Relaxed crystal structures

NaFeZr2F11 (C2/m), relaxed in r2SCAN+U:
{"group": "C2/m", "cell": {"a": 9.154, "b": 6.764, "c": 7.823, "beta": 116.52}, "sites": [["Na", "2a", 0, 0, 0], ["Fe", "2c", 0, 0, 0.5], ["Zr", "4i", 0.4947, 0, 0.7653], ["F", "2d", 0, 0.5, 0.5], ["F", "4g", 0, 0.3294, 0], ["F", "4i", 0.2457, 0, 0.6514], ["F", "4i", 0.267, 0, 0.1067], ["F", "8j", 0.0189, 0.2078, 0.3094]]}

CuFeF6 (P21/c), relaxed in r2SCAN+U:
{"group": "P2_1/c", "cell": {"a": 7.169, "b": 4.885, "c": 5.255, "beta": 95.82}, "sites": [["Fe", "2a", 0, 0, 0], ["Cu", "2b", 0.5, 0, 0], ["F", "4e", 0.0678, 0.174, 0.3253], ["F", "4e", 0.4273, 0.3138, 0.1849], ["F", "4e", 0.7447, 0.1392, 0.0041]]}

NiFeF6 (P-1), relaxed in r2SCAN+U:
{"group": "P-1", "cell": {"a": 6.292, "b": 6.339, "c": 6.348, "alpha": 109.17, "beta": 109.33, "gamma": 109.28}, "sites": [["Ni", "1a", 0, 0, 0], ["Ni", "1g", 0, 0.5, 0.5], ["Fe", "1e", 0.5, 0.5, 0], ["Fe", "1f", 0.5, 0, 0.5], ["F", "2i", 0.1005, 0.3194, 0.311], ["F", "2i", 0.1864, 0.2004, 0.9062], ["F", "2i", 0.1971, 0.799, 0.4951], ["F", "2i", 0.2876, 0.9972, 0.1906], ["F", "2i", 0.2939, 0.5994, 0.8063], ["F", "2i", 0.493, 0.6978, 0.2952]]}
